Relaxed point defects in Ag2GeSeS2 (Cmc21)

Each is one defect in a periodic cell, named by the atoms that it adds and removes. Nearby atoms may have rearranged, and its site needn't be the most stable one. Unless it was free, the lattice is the bulk crystal's, which may come from another functional.

Nb in place of one Ag atom (Ag15Ge8NbS16Se8, charge +4), loosely relaxed in r2SCAN:
48
Lattice="0 7.1092 -6.6564 0 7.1092 6.6564 11.9394 0 0" pbc="T T T"
S 1.832 8.464 -4.454
Se 6.04 8.15 -4.444
S 4.111 4.882 -4.173
S 10.023 8.543 -4.195
S 7.864 4.91 -4.144
Ge 5.979 5.883 -3.582
Ge 11.817 9.618 -3.636
Ag 2.006 6.069 -3.441
Ag 4.066 9.559 -3.366
Ag 9.884 6.192 -3.303
Ag 7.932 9.686 -3.229
Se 0.093 9.612 -1.176
Se 5.968 6 -1.121
Se 0.082 2.414 -1.048
S 7.786 2.2 -0.903
S 1.861 5.783 -0.936
S 4.086 9.311 -0.885
S 10.029 12.863 -0.869
S 4.045 2.113 -0.77
S 10.074 5.719 -0.838
S 7.831 9.287 -0.788
S 1.862 13.085 -0.689
Ge 5.942 8.273 -0.274
Ge 6.088 1.018 -0.216
Ge 0.03 4.855 -0.198
Ge 11.819 11.821 -0.217
Nb 2.024 1.145 -0.107
Ag 3.932 4.635 -0.061
Ag 9.85 0.992 -0.004
Ag 7.967 4.545 -0.018
Ag 2.079 8.079 0.002
Ag 9.934 8.089 -0.029
Ag 4.059 11.665 -0.004
Ag 7.928 11.659 0.044
Se 5.946 8.166 2.198
Se 11.864 11.745 2.217
Se 0.063 4.765 2.266
S 4.084 4.832 2.461
S 7.832 4.877 2.456
S 10.071 8.44 2.475
S 1.907 8.459 2.475
Ge 5.954 5.888 2.97
Ge 0.018 9.421 2.963
Ag 9.842 6.118 3.308
Ag 3.979 9.638 3.332
Ag 7.96 9.644 3.25
Ag 2.167 6.165 3.42
Se 5.971 5.962 5.465

Nb in place of one Ag atom (Ag15Ge8NbS16Se8, charge +2), loosely relaxed in r2SCAN:
48
Lattice="0 7.1092 -6.6564 0 7.1092 6.6564 11.9394 0 0" pbc="T T T"
Se 6.075 8.154 -4.458
S 1.895 8.347 -4.5
S 4.138 4.871 -4.165
S 10.081 8.519 -4.217
S 7.876 4.895 -4.13
Ge 0.013 9.526 -3.678
Ge 6.003 5.884 -3.596
Ag 2.021 6.033 -3.376
Ag 4.048 9.517 -3.42
Ag 9.948 6.177 -3.347
Ag 8.021 9.684 -3.267
Se 0.075 9.616 -1.195
Se 5.993 6.022 -1.127
Se 0.127 2.408 -0.982
S 7.807 2.225 -0.898
S 10.108 5.7 -0.868
S 1.868 5.805 -0.878
S 4.088 9.324 -0.912
S 10.023 12.859 -0.895
S 4.119 2.224 -0.766
S 7.823 9.31 -0.804
S 1.875 13.046 -0.705
Ge 5.945 8.296 -0.295
Nb 2.082 1.124 -0.177
Ge 6.075 1.081 -0.237
Ge 0.044 4.827 -0.177
Ge 11.833 11.832 -0.236
Ag 9.967 8.113 -0.112
Ag 9.854 0.976 -0.037
Ag 8.005 4.577 0.004
Ag 3.963 4.71 -0.007
Ag 2.029 8.162 -0.014
Ag 4.039 11.667 0.003
Ag 7.931 11.685 0.039
Se 5.913 8.182 2.18
Se 11.915 11.749 2.223
Se 0.051 4.728 2.259
S 10.087 8.487 2.394
S 4.068 4.853 2.511
S 7.814 4.898 2.48
S 1.847 8.48 2.476
Ge 5.941 5.907 2.985
Ge 11.919 9.486 3.073
Ag 7.978 9.599 3.246
Ag 9.861 6.18 3.282
Ag 2.099 6.198 3.423
Ag 3.909 9.619 3.357
Se 5.957 6.002 5.483

Nb in place of one Ag atom (Ag15Ge8NbS16Se8), loosely relaxed in r2SCAN:
48
Lattice="0 7.1092 -6.6564 0 7.1092 6.6564 11.9394 0 0" pbc="T T T"
Se 6.081 8.112 -4.494
S 1.96 8.516 -4.397
S 4.148 4.911 -4.177
S 7.825 4.823 -4.133
S 10.067 8.544 -4.106
Ge 6.012 5.93 -3.571
Ge 0.029 9.531 -3.635
Ag 9.902 6.124 -3.501
Ag 2.026 6.152 -3.491
Ag 4.258 9.568 -3.302
Ag 7.877 9.667 -3.256
Se 5.939 5.97 -1.081
Se 0.043 9.581 -1.13
S 10.079 5.744 -0.98
S 1.833 5.835 -0.98
S 3.576 2.292 -0.92
Se 0.017 2.423 -0.891
S 10.05 12.781 -0.931
S 8.211 2.205 -0.827
S 4.128 9.337 -0.81
S 7.823 9.262 -0.777
S 1.871 12.939 -0.772
Ge 6.122 1.485 -0.408
Ge 0.002 4.841 -0.287
Ge 11.882 11.796 -0.256
Ge 5.957 8.25 -0.228
Nb 1.906 1.062 -0.095
Ag 9.944 8.051 -0.058
Ag 8.008 4.573 -0.036
Ag 3.841 4.676 0.045
Ag 2.027 8.159 -0.032
Ag 7.919 11.665 0.014
Ag 4.142 11.785 -0.045
Ag 10 0.759 0.145
Se 0.066 4.698 2.175
Se 5.939 8.153 2.241
Se 0.016 11.731 2.189
S 10.087 8.488 2.406
S 4.122 4.846 2.53
S 7.843 4.887 2.455
S 1.798 8.441 2.454
Ge 5.994 5.879 3.105
Ge 11.908 9.487 3.125
Ag 9.925 6.138 3.235
Ag 3.877 9.654 3.203
Ag 2.089 6.141 3.359
Ag 7.974 9.552 3.368
Se 6.07 6.119 5.501

Nb in place of one Ag atom (Ag15Ge8NbS16Se8, charge -2), loosely relaxed in r2SCAN:
48
Lattice="0 7.1092 -6.6564 0 7.1092 6.6564 11.9394 0 0" pbc="T T T"
Ag 9.758 7.405 -6.1
Se 6.075 8.109 -4.584
S 4.172 4.952 -4.213
S 7.801 4.778 -4.107
S 1.944 8.6 -4.113
S 9.981 8.623 -3.934
Ge 6.034 5.967 -3.565
Ag 1.968 6.155 -3.603
Ge 11.889 9.665 -3.61
Ag 9.957 6.071 -3.494
Ag 4.399 9.656 -3.266
Ag 7.679 9.763 -3.241
Se 0.197 9.643 -1.159
S 1.722 5.868 -1.117
Se 5.941 5.982 -1.078
S 10.028 12.665 -1.111
S 10.049 5.98 -0.986
S 2.03 12.788 -0.886
S 8.502 2.168 -0.796
S 3.421 2.261 -0.774
Ge 11.795 4.527 -0.762
S 4.131 9.287 -0.797
S 7.805 9.38 -0.758
Se 11.93 1.527 -0.56
Ge 6.331 1.798 -0.563
Ge 11.935 11.873 -0.347
Ag 8.129 4.586 -0.157
Ge 5.999 8.275 -0.218
Ag 10.058 8.274 -0.06
Ag 4.3 11.709 -0.076
Ag 3.651 4.756 -0.017
Ag 7.807 11.847 0.023
Ag 2.029 7.999 0.083
Nb 2.028 0.779 0.215
Se 0.088 4.662 2.043
Se 0.006 11.81 2.018
Se 5.871 8.215 2.244
S 7.845 4.946 2.381
S 10.15 8.583 2.403
S 4.143 4.884 2.465
S 1.779 8.495 2.484
Ag 10.051 6.184 3.047
Ge 6.005 5.93 3.056
Ag 1.975 6.119 3.236
Ag 8 9.419 3.408
Ge 11.929 9.599 3.418
Ag 3.683 9.814 3.378
Se 6.028 6.298 5.435

Nb in place of one Ag atom (Ag15Ge8NbS16Se8, charge -1, atomic moments summing to 0.7 μB), loosely relaxed in r2SCAN:
48
Lattice="0 7.1092 -6.6564 0 7.1092 6.6564 11.9394 0 0" pbc="T T T"
Ag 9.936 7.569 -6.177
Se 6.047 8.064 -4.623
S 4.14 4.92 -4.201
S 1.933 8.55 -4.162
S 7.812 4.757 -4.1
S 10 8.592 -3.933
Ge 6.019 5.925 -3.593
Ge 11.915 9.607 -3.605
Ag 1.941 6.101 -3.526
Ag 9.948 6.07 -3.538
Ag 4.425 9.614 -3.298
Ag 7.645 9.703 -3.299
Se 0.166 9.656 -1.157
Se 5.976 5.978 -1.097
S 10.113 5.82 -0.983
S 1.803 5.869 -0.999
S 9.997 12.732 -1.01
S 8.466 2.146 -0.832
S 3.5 2.313 -0.835
S 4.157 9.344 -0.829
S 7.816 9.326 -0.816
S 1.929 12.953 -0.799
Ge 6.301 1.676 -0.571
Se 11.926 2.092 -0.616
Ge 11.934 4.718 -0.369
Ge 11.891 11.882 -0.301
Ag 10.018 8.194 -0.187
Ge 5.989 8.266 -0.236
Ag 8.103 4.535 -0.141
Ag 4.215 11.788 -0.071
Ag 3.808 4.738 -0.007
Ag 2.084 8.151 0.006
Ag 7.81 11.738 0.041
Nb 1.96 1.001 0.126
Se 0 11.705 2.087
Se 0.05 4.719 2.191
Se 5.865 8.188 2.223
S 10.098 8.478 2.291
S 7.823 4.904 2.372
S 1.755 8.411 2.448
S 4.141 4.851 2.486
Ge 5.998 5.908 3.06
Ag 9.894 6.184 3.186
Ag 2.08 6.103 3.316
Ge 11.868 9.48 3.252
Ag 3.685 9.74 3.298
Ag 7.989 9.388 3.377
Se 6.057 6.225 5.438

Nb in place of one Ag atom (Ag15Ge8NbS16Se8, charge +1, atomic moments summing to 0.8 μB), loosely relaxed in r2SCAN:
48
Lattice="0 7.1092 -6.6564 0 7.1092 6.6564 11.9394 0 0" pbc="T T T"
Se 6.054 8.162 -4.447
S 1.908 8.421 -4.328
S 4.133 4.897 -4.157
S 10.065 8.508 -4.202
S 7.867 4.892 -4.114
Ge 11.923 9.533 -3.656
Ge 5.999 5.901 -3.584
Ag 1.987 6.045 -3.384
Ag 9.973 6.144 -3.367
Ag 4.067 9.567 -3.363
Ag 7.997 9.675 -3.265
Se 0.056 9.625 -1.191
Se 5.968 6.02 -1.113
S 7.825 2.24 -0.876
Se 0.123 2.385 -0.877
S 10.109 5.7 -0.874
S 1.864 5.809 -0.881
S 4.096 9.335 -0.862
S 10.01 12.861 -0.913
S 4.046 2.194 -0.836
S 7.823 9.303 -0.797
S 1.893 13.01 -0.746
Ge 6.037 1.142 -0.253
Ge 5.948 8.293 -0.272
Ge 11.848 11.86 -0.262
Ge 0.045 4.783 -0.208
Ag 9.969 8.101 -0.108
Ag 9.84 0.957 -0.031
Nb 2.073 1.093 -0.049
Ag 8.004 4.593 -0.001
Ag 3.928 4.663 -0.004
Ag 2.008 8.165 -0.013
Ag 4.063 11.707 0.005
Ag 7.95 11.676 0.056
Se 0.063 4.714 2.248
Se 5.936 8.183 2.2
Se 11.927 11.728 2.189
S 10.091 8.483 2.391
S 4.093 4.867 2.502
S 7.824 4.893 2.482
S 1.821 8.468 2.472
Ge 5.962 5.908 3.014
Ge 11.909 9.498 3.126
Ag 9.891 6.165 3.255
Ag 3.897 9.629 3.281
Ag 8.001 9.59 3.272
Ag 2.1 6.185 3.397
Se 6 6.022 5.493

Nb in place of one Ag atom (Ag15Ge8NbS16Se8, charge +3, atomic moments summing to 0.8 μB), loosely relaxed in r2SCAN:
48
Lattice="0 7.1092 -6.6564 0 7.1092 6.6564 11.9394 0 0" pbc="T T T"
Se 6.036 8.159 -4.443
S 1.84 8.443 -4.427
S 4.113 4.886 -4.154
S 10.062 8.522 -4.197
S 7.854 4.909 -4.129
Ge 11.869 9.598 -3.653
Ge 5.981 5.893 -3.574
Ag 1.999 6.069 -3.419
Ag 4.051 9.559 -3.374
Ag 9.89 6.188 -3.306
Ag 7.972 9.667 -3.243
Se 0.093 9.595 -1.183
Se 0.065 2.422 -1.072
Se 5.977 6.007 -1.111
S 7.776 2.206 -0.886
S 1.854 5.781 -0.916
S 4.085 9.307 -0.885
S 10.023 12.857 -0.854
S 4.064 2.176 -0.755
S 10.078 5.709 -0.84
S 7.824 9.297 -0.786
S 1.85 13.019 -0.673
Ge 5.945 8.278 -0.273
Ge 6.057 1.047 -0.218
Ge 0.024 4.839 -0.191
Ge 11.816 11.81 -0.217
Nb 2.035 1.118 -0.132
Ag 9.84 0.992 -0.016
Ag 7.98 4.55 0.004
Ag 3.938 4.68 -0.023
Ag 2.062 8.088 0.001
Ag 9.937 8.098 -0.043
Ag 4.067 11.64 0.023
Ag 7.915 11.668 0.047
Se 5.939 8.176 2.199
Se 11.876 11.745 2.226
Se 0.061 4.76 2.264
S 4.064 4.858 2.494
S 7.806 4.875 2.483
S 10.071 8.443 2.466
S 1.891 8.461 2.479
Ge 5.942 5.9 2.99
Ge 0.001 9.43 2.991
Ag 9.85 6.107 3.317
Ag 3.962 9.634 3.343
Ag 7.971 9.633 3.267
Ag 2.136 6.189 3.465
Se 5.951 5.978 5.487
